Relaxed structures from a DFT study of Cu on Ga's site at the Ga core of the 90° Shockley partial in GaAs (F-43m)

They can include metastable forms and reference structures, such as a clean host or a free molecule. Learned potentials proposed many of the starting structures, and made any amorphous part.

The host after the guest has left (288 As and 288 Ga atoms), relaxed in r2SCAN:
576
Lattice="19.6274 -19.6999 0.0151 21.968 19.6999 -0.0305 0 0 16.0337" pbc="T T T"
As 20.424 -16.822 0.039
Ga 22.714 -15.988 0.05
As 15.678 -13.535 0.024
As 22.614 -13.532 0.028
Ga 18 -12.712 0.026
Ga 24.892 -12.663 0.018
As 17.97 -10.253 0.012
As 10.984 -10.245 0.034
As 24.871 -10.221 0.003
Ga 13.323 -9.423 0.006
Ga 20.289 -9.433 0.009
Ga 29.505 -6.197 0.011
Ga 8.687 -5.981 0.043
As 36.231 -3.795 -0.008
As 29.562 -3.739 0.005
Ga 3.824 -2.851 0.046
As 35.439 2.828 0.015
Ga 37.753 3.709 0.006
As 30.597 6.115 0.036
As 23.583 6.179 -0.009
Ga 25.916 7.005 0.001
Ga 32.936 6.965 0.01
As 19.008 9.413 -0.005
As 25.971 9.474 0.004
Ga 14.428 10.204 0.016
Ga 21.308 10.256 -0.007
Ga 28.304 10.322 0.021
As 21.282 12.715 -0.005
As 28.319 12.806 0.014
Ga 16.69 13.463 -0.01
Ga 23.588 13.548 0
As 23.484 16.004 0
Ga 18.852 16.799 -0.009
As 8.705 -3.473 0.065
As 3.439 -0.405 0.135
Ga 1.101 0.42 0.054
As 7.558 2.982 0.057
Ga 30.58 3.628 0.087
As 14.406 12.644 0.062
Ga 31.873 -3.015 0.213
Ga 8.073 0.596 0.5
As 32.427 -0.626 0.727
Ga 10.397 0.593 1.46
As 34.719 -0.615 1.754
As 12.294 -3.633 1.927
As 28.788 -0.468 1.941
As 15.011 -0.41 1.913
Ga 17.36 0.398 1.949
Ga 24.32 0.435 1.918
As 10.872 2.976 1.921
Ga 13.162 3.722 1.937
As 16.974 -16.819 2.032
Ga 19.278 -15.986 2.043
As 19.166 -13.534 2.029
As 26.016 -13.456 2.028
Ga 14.472 -12.749 2.029
Ga 21.47 -12.711 2.03
As 14.47 -10.269 2.019
As 21.438 -10.256 2.012
As 28.297 -10.236 1.991
Ga 30.612 -9.506 1.994
Ga 9.818 -9.376 2.039
Ga 16.805 -9.44 2.018
Ga 23.737 -9.424 2.012
As 30.606 -7.078 2
As 16.849 -6.973 2.009
As 23.769 -6.972 1.998
As 9.842 -6.882 2.039
Ga 19.184 -6.155 2.001
Ga 26.073 -6.165 1.994
Ga 12.203 -6.094 1.971
As 5.048 -3.652 2.048
As 19.311 -3.695 1.995
As 26.168 -3.709 1.986
Ga 35.108 -3.035 2.011
Ga 14.684 -2.851 1.964
Ga 21.645 -2.857 1.984
Ga 28.472 -2.927 2.005
As 21.965 -0.408 1.963
Ga 39.269 0.428 1.996
As 17.666 2.848 1.966
As 24.626 2.882 1.974
Ga 34.151 3.577 2.019
Ga 19.982 3.689 1.973
Ga 27 3.681 1.991
Ga 6.44 3.816 2.034
As 20.106 6.145 1.986
As 34.098 6.077 2.006
As 13.24 6.166 1.971
As 27.083 6.151 1.999
Ga 15.539 6.949 1.985
Ga 8.682 7.035 1.959
Ga 22.418 6.988 1.992
Ga 29.431 6.957 2.044
As 15.568 9.393 2.011
As 22.468 9.446 1.998
As 29.464 9.447 2.024
Ga 17.857 10.224 1.998
Ga 24.786 10.281 2.004
As 17.829 12.676 2.004
As 24.771 12.741 2.005
Ga 20.114 13.518 2
Ga 27.092 13.591 2.012
As 20.006 15.973 1.995
Ga 22.287 16.818 2.001
As 21.954 19.274 2.023
Ga 32.892 -6.304 2.109
Ga 7.366 -2.738 2.091
As 31.702 2.778 2.14
As 4.205 2.884 2.051
As 32.857 -3.872 2.236
Ga 4.537 0.427 2.167
As 6.862 -0.33 2.385
Ga 31.031 0.402 2.451
As 11.514 -0.334 3.583
Ga 11.134 -2.743 3.92
As 38.073 -0.432 3.94
Ga 13.863 0.406 3.909
Ga 27.643 0.413 3.895
Ga 35.691 0.414 3.895
As 14.239 2.855 3.937
Ga 9.799 3.839 3.95
As 15.674 -13.548 4.03
As 22.605 -13.537 4.042
Ga 17.997 -12.723 4.031
Ga 24.889 -12.694 4.047
As 10.981 -10.256 4.037
As 17.974 -10.265 4.018
As 24.856 -10.253 4.022
Ga 27.153 -9.463 4.001
Ga 13.312 -9.404 4.021
Ga 20.291 -9.441 4.016
As 20.333 -6.984 4.001
As 27.158 -7.032 4
As 13.342 -6.923 4.004
Ga 29.469 -6.33 4.004
Ga 22.643 -6.15 4
Ga 15.692 -6.118 4.009
Ga 8.668 -5.998 4.048
As 29.464 -3.914 3.993
As 36.237 -3.772 4.035
As 15.792 -3.651 4.011
As 22.764 -3.695 3.986
Ga 3.789 -2.871 4.046
Ga 18.161 -2.856 3.993
Ga 25.075 -2.869 3.985
As 18.441 -0.406 3.991
As 25.344 -0.415 3.956
Ga 20.814 0.422 3.971
As 28.14 2.837 4.018
As 21.124 2.87 3.973
As 35.409 2.857 4.008
As 7.528 3.016 4.042
Ga 16.544 3.669 3.97
Ga 23.462 3.706 3.977
Ga 37.749 3.695 3.998
As 16.656 6.125 3.99
As 23.58 6.167 3.99
As 9.816 6.26 3.959
Ga 12.123 6.994 3.977
Ga 18.959 6.953 3.99
Ga 25.914 6.993 3.999
Ga 32.936 6.95 4.018
As 12.126 9.427 3.993
As 19.002 9.406 3.998
As 25.964 9.462 4.005
Ga 14.433 10.183 4.024
Ga 21.301 10.248 4.002
Ga 28.296 10.308 4.02
As 21.271 12.704 4.004
As 28.303 12.79 4.015
Ga 16.687 13.476 4.016
Ga 23.574 13.533 4.006
As 23.459 15.986 4.006
Ga 18.852 16.815 3.992
As 20.419 -16.824 4.054
Ga 22.707 -15.987 4.066
As 8.675 -3.493 4.065
As 3.376 -0.426 4.122
Ga 1.08 0.419 4.06
Ga 30.563 3.618 4.134
As 30.591 6.105 4.078
As 14.422 12.614 4.071
Ga 31.674 -3.041 4.239
Ga 7.956 0.617 4.413
As 31.157 -0.635 4.766
Ga 10.213 0.596 5.402
As 28.852 -0.616 5.753
As 34.781 -0.48 5.945
As 10.897 2.924 5.911
As 16.95 -16.83 6.04
As 19.155 -13.545 6.041
Ga 14.508 -12.711 6.035
Ga 21.462 -12.722 6.045
As 21.43 -10.267 6.025
As 14.49 -10.246 6.019
As 28.299 -10.244 6.006
Ga 30.609 -9.491 6.017
Ga 9.815 -9.389 6.042
Ga 16.82 -9.431 6.017
Ga 23.729 -9.434 6.025
As 30.606 -7.058 6.029
As 16.864 -6.971 5.998
As 23.758 -6.986 6.009
As 9.825 -6.898 6.046
Ga 19.194 -6.153 6
Ga 26.061 -6.193 6.005
Ga 12.171 -6.05 6.006
As 4.995 -3.697 6.046
As 19.323 -3.697 5.981
As 26.131 -3.748 5.998
As 12.214 -3.56 5.994
Ga 28.43 -3.021 5.977
Ga 21.653 -2.858 5.987
Ga 35.083 -2.945 6.024
Ga 14.622 -2.783 6.018
As 21.957 -0.409 5.966
Ga 17.255 0.415 5.995
Ga 24.283 0.446 5.968
Ga 39.233 0.414 5.968
As 17.668 2.857 5.975
As 24.602 2.889 5.99
Ga 13.188 3.709 5.955
Ga 19.988 3.685 5.977
Ga 26.963 3.705 5.993
Ga 34.229 3.691 6.05
As 20.107 6.144 5.992
As 13.239 6.158 5.974
As 27.067 6.166 6.011
As 34.15 6.154 6.022
Ga 8.688 7.021 5.982
Ga 15.539 6.95 6
Ga 22.42 6.977 5.995
As 15.568 9.393 6.027
As 22.462 9.435 6.004
As 29.453 9.456 6.032
Ga 17.862 10.216 6.004
Ga 24.778 10.26 6.01
As 17.839 12.663 6.009
As 24.75 12.718 6.011
Ga 20.117 13.527 6.007
Ga 27.065 13.551 6.016
As 20.007 15.985 6.002
Ga 22.29 16.824 6.013
As 21.951 19.281 6.03
Ga 19.261 -15.999 6.054
As 26.028 -13.492 6.057
Ga 32.901 -6.294 6.086
Ga 7.297 -2.804 6.065
As 14.837 -0.326 6.063
Ga 4.432 0.418 6.139
As 4.212 2.881 6.059
Ga 6.472 3.766 6.074
Ga 29.413 6.979 6.053
As 32.87 -3.858 6.17
As 6.702 -0.407 6.245
As 31.901 2.826 6.156
Ga 32.55 0.443 6.464
As 10.164 -0.399 7.684
Ga 10.818 -2.782 7.922
As 18.509 -0.419 7.936
As 25.501 -0.41 7.907
Ga 27.894 0.427 7.883
Ga 35.927 0.39 7.909
Ga 9.857 3.778 7.94
As 15.679 -13.542 8.042
Ga 18 -12.718 8.044
As 17.974 -10.26 8.024
As 10.979 -10.247 8.05
As 24.875 -10.233 8.029
Ga 13.315 -9.416 8.019
Ga 20.291 -9.436 8.026
Ga 27.175 -9.425 8.009
As 20.334 -6.978 8.007
As 27.199 -6.979 8.012
As 13.357 -6.942 7.985
Ga 29.506 -6.201 8.026
Ga 15.707 -6.142 7.995
Ga 22.645 -6.143 8.009
As 36.232 -3.795 8.012
As 15.833 -3.685 7.965
As 22.772 -3.684 7.992
As 29.563 -3.742 8.021
Ga 18.19 -2.865 7.98
Ga 25.088 -2.852 7.993
As 38.224 -0.437 8.01
Ga 20.834 0.426 7.952
As 35.437 2.826 8.036
As 7.618 2.879 8.049
As 21.125 2.874 7.985
As 28.176 2.866 7.975
As 14.344 3 7.976
Ga 23.457 3.714 7.993
Ga 37.752 3.703 8.027
Ga 16.625 3.75 7.984
As 9.827 6.212 7.969
As 16.701 6.185 8.004
As 23.572 6.168 8.005
Ga 12.127 6.979 7.981
Ga 18.995 6.992 8.001
Ga 25.903 6.983 8.017
Ga 32.934 6.964 8.027
As 12.13 9.41 7.995
As 19.02 9.438 8.013
As 25.944 9.443 8.02
Ga 14.427 10.202 8.033
Ga 21.317 10.268 8.01
Ga 28.27 10.268 8.038
As 21.283 12.723 8.014
As 28.248 12.731 8.029
Ga 16.69 13.462 8.008
Ga 23.587 13.549 8.019
As 23.478 16.003 8.02
Ga 18.855 16.798 8.014
As 20.424 -16.827 8.062
Ga 22.715 -15.995 8.073
As 22.616 -13.538 8.051
Ga 24.898 -12.68 8.052
Ga 8.597 -6.111 8.056
As 8.506 -3.657 8.071
Ga 3.815 -2.857 8.069
Ga 1.101 0.415 8.098
Ga 30.578 3.627 8.103
As 30.595 6.113 8.053
As 14.406 12.642 8.08
Ga 31.873 -3.017 8.23
As 3.442 -0.411 8.19
Ga 7.894 0.399 8.201
Ga 13.863 0.615 8.194
As 32.422 -0.627 8.745
Ga 11.65 0.62 9.297
As 34.712 -0.617 9.775
As 12.257 -3.571 9.862
As 21.985 -0.404 9.943
Ga 24.332 0.437 9.918
As 10.964 2.935 9.917
As 19.167 -13.537 10.049
As 26.042 -13.516 10.039
Ga 14.47 -12.753 10.041
As 14.471 -10.276 10.022
As 21.438 -10.258 10.03
As 28.299 -10.249 10.005
Ga 30.611 -9.508 10.01
Ga 16.807 -9.447 10.024
Ga 23.736 -9.421 10.028
As 30.605 -7.079 10.018
As 16.857 -6.983 10.002
As 23.768 -6.969 10.014
Ga 19.188 -6.158 10.006
Ga 26.072 -6.16 10.01
Ga 12.189 -6.054 9.96
As 19.326 -3.698 9.985
As 26.165 -3.703 10.002
Ga 35.107 -3.035 10.03
Ga 21.655 -2.852 9.989
Ga 28.47 -2.926 10.021
Ga 14.699 -2.816 9.952
As 28.78 -0.467 9.956
As 15.227 -0.405 9.952
Ga 17.511 0.412 9.98
Ga 39.287 0.43 10.032
As 17.706 2.869 9.987
As 24.628 2.884 9.987
Ga 34.147 3.577 10.037
Ga 6.498 3.734 10.038
Ga 20.009 3.703 9.996
Ga 27 3.681 10.007
Ga 13.207 3.818 9.964
As 34.094 6.077 10.024
As 13.265 6.237 10.003
As 20.122 6.158 10.004
As 27.082 6.15 10.017
Ga 8.692 7.019 9.968
Ga 15.569 6.984 10.011
Ga 22.43 6.995 10.011
As 15.581 9.42 10.033
As 29.463 9.443 10.043
As 22.473 9.453 10.017
Ga 17.871 10.243 10.02
Ga 24.788 10.283 10.024
As 17.838 12.69 10.025
As 24.77 12.743 10.027
Ga 20.124 13.529 10.022
Ga 27.09 13.584 10.04
As 20.018 15.982 10.018
Ga 22.302 16.823 10.03
As 16.98 -16.82 10.053
Ga 19.285 -15.989 10.065
Ga 21.472 -12.714 10.05
Ga 9.819 -9.379 10.061
As 9.836 -6.887 10.052
Ga 32.891 -6.305 10.127
As 5.042 -3.656 10.077
Ga 7.365 -2.776 10.13
As 4.238 2.87 10.061
Ga 29.431 6.955 10.064
As 21.983 19.279 10.075
Ga 4.676 0.426 10.173
As 31.698 2.778 10.158
As 32.855 -3.873 10.254
As 7.071 -0.329 10.374
Ga 31.024 0.403 10.467
As 11.792 -0.344 11.61
Ga 11.221 -2.737 11.923
Ga 14.1 0.386 11.939
Ga 27.636 0.414 11.912
Ga 35.69 0.416 11.911
As 14.276 2.865 11.95
Ga 9.845 3.811 11.944
As 15.673 -13.546 12.044
Ga 17.996 -12.72 12.046
Ga 24.9 -12.706 12.04
As 17.972 -10.262 12.031
As 24.86 -10.261 12.027
Ga 27.153 -9.462 12.01
Ga 13.315 -9.41 12.017
Ga 20.289 -9.438 12.03
As 20.33 -6.98 12.014
As 27.156 -7.03 12.013
As 13.352 -6.933 11.975
Ga 29.468 -6.329 12.021
Ga 15.707 -6.144 12.001
Ga 22.64 -6.144 12.014
As 29.46 -3.913 12.01
As 15.835 -3.687 11.967
As 22.76 -3.688 12
Ga 18.2 -2.867 11.987
Ga 25.073 -2.863 12.002
As 18.595 -0.426 11.988
As 25.335 -0.409 11.972
As 38.071 -0.431 11.959
Ga 20.915 0.426 11.984
As 28.139 2.838 12.036
As 21.149 2.88 11.996
As 35.409 2.859 12.025
Ga 16.569 3.682 11.987
Ga 23.479 3.716 11.998
Ga 37.75 3.698 12.014
As 16.678 6.138 12.011
As 9.835 6.242 11.96
As 23.592 6.177 12.01
Ga 12.128 7.017 12.004
Ga 18.977 6.965 12.008
Ga 25.923 7.004 12.019
Ga 32.935 6.952 12.038
As 12.126 9.444 12.017
As 19.015 9.418 12.018
As 25.974 9.474 12.025
Ga 14.436 10.191 12.046
Ga 21.313 10.261 12.022
Ga 28.306 10.323 12.039
As 21.287 12.717 12.026
As 28.323 12.809 12.037
Ga 16.69 13.48 12.036
Ga 23.592 13.55 12.032
As 23.49 16.005 12.034
Ga 18.854 16.817 12.012
As 20.442 -16.825 12.07
Ga 22.732 -15.997 12.08
As 22.616 -13.544 12.055
As 10.982 -10.254 12.058
Ga 8.693 -5.976 12.069
As 36.239 -3.768 12.053
As 8.73 -3.466 12.092
Ga 3.829 -2.854 12.085
Ga 1.181 0.425 12.086
As 7.587 2.962 12.074
As 30.59 6.107 12.097
As 14.423 12.621 12.091
As 3.529 -0.399 12.164
Ga 30.561 3.619 12.153
Ga 31.67 -3.04 12.256
Ga 8.161 0.589 12.509
As 31.149 -0.634 12.784
Ga 10.487 0.61 13.429
As 28.844 -0.616 13.771
As 10.903 2.987 13.95
Ga 14.508 -12.706 14.048
As 21.429 -10.263 14.038
As 14.488 -10.242 14.028
As 28.302 -10.237 14.013
Ga 30.608 -9.481 14.039
Ga 16.82 -9.431 14.033
Ga 23.728 -9.433 14.029
As 30.604 -7.05 14.048
As 16.862 -6.973 14.012
As 23.753 -6.983 14.021
Ga 19.193 -6.154 14.017
Ga 26.057 -6.192 14.02
Ga 12.216 -6.099 13.995
As 19.326 -3.698 14.002
As 26.125 -3.746 14.015
As 12.324 -3.638 13.952
Ga 28.425 -3.021 13.995
Ga 14.718 -2.861 13.986
Ga 21.657 -2.856 14.008
Ga 35.08 -2.944 14.039
As 34.774 -0.479 13.957
As 15.144 -0.428 13.966
As 21.979 -0.408 14.012
Ga 17.46 0.405 13.978
Ga 24.297 0.448 14.002
Ga 39.249 0.421 13.969
As 17.691 2.858 13.991
As 24.61 2.894 14.013
Ga 13.195 3.725 13.951
Ga 20.004 3.696 14
Ga 26.968 3.711 14.014
As 13.251 6.169 13.992
As 20.119 6.152 14.012
As 27.074 6.174 14.031
As 34.15 6.156 14.039
Ga 8.694 7.029 13.974
Ga 15.547 6.956 14.016
Ga 22.432 6.991 14.015
As 15.574 9.398 14.046
As 22.478 9.45 14.024
Ga 17.867 10.219 14.022
Ga 24.796 10.284 14.03
As 17.843 12.666 14.027
As 24.783 12.746 14.034
Ga 20.121 13.53 14.025
Ga 27.106 13.596 14.042
As 20.013 15.989 14.019
Ga 22.298 16.829 14.03
As 21.973 19.286 14.02
As 16.956 -16.825 14.053
Ga 19.27 -15.996 14.065
As 19.157 -13.541 14.055
As 26.033 -13.477 14.057
Ga 21.464 -12.719 14.054
Ga 9.822 -9.373 14.065
As 9.852 -6.877 14.065
Ga 32.9 -6.29 14.104
As 5.073 -3.645 14.079
Ga 7.397 -2.729 14.121
As 4.233 2.88 14.078
Ga 34.228 3.693 14.065
Ga 6.478 3.787 14.066
Ga 29.417 6.989 14.074
As 29.462 9.47 14.051
As 32.867 -3.855 14.187
Ga 4.618 0.429 14.212
As 31.901 2.828 14.172
As 6.961 -0.315 14.438
Ga 32.545 0.444 14.479
As 11.58 -0.317 15.568
Ga 11.169 -2.727 15.938
As 25.501 -0.412 15.942
Ga 13.928 0.408 15.889
Ga 27.894 0.426 15.907
Ga 35.927 0.392 15.913
Ga 27.176 -9.425 16.02
As 13.367 -6.956 16.01
As 20.328 -6.974 16.03
As 27.199 -6.978 16.026
Ga 15.715 -6.153 16.022
Ga 22.642 -6.145 16.028
As 15.845 -3.698 16.005
As 22.766 -3.685 16.018
Ga 18.198 -2.875 16.009
Ga 25.084 -2.854 16.015
As 18.522 -0.428 16.004
As 38.223 -0.436 16.005
Ga 20.843 0.425 16.004
As 14.246 2.862 15.966
As 21.13 2.875 16.009
As 28.178 2.866 15.995
Ga 16.554 3.666 15.993
Ga 23.463 3.722 16.015
Ga 9.805 3.848 15.97
As 16.666 6.122 16.015
As 9.822 6.264 15.98
Ga 12.132 6.984 15.997
Ga 18.966 6.957 16.016
As 12.133 9.414 16.014
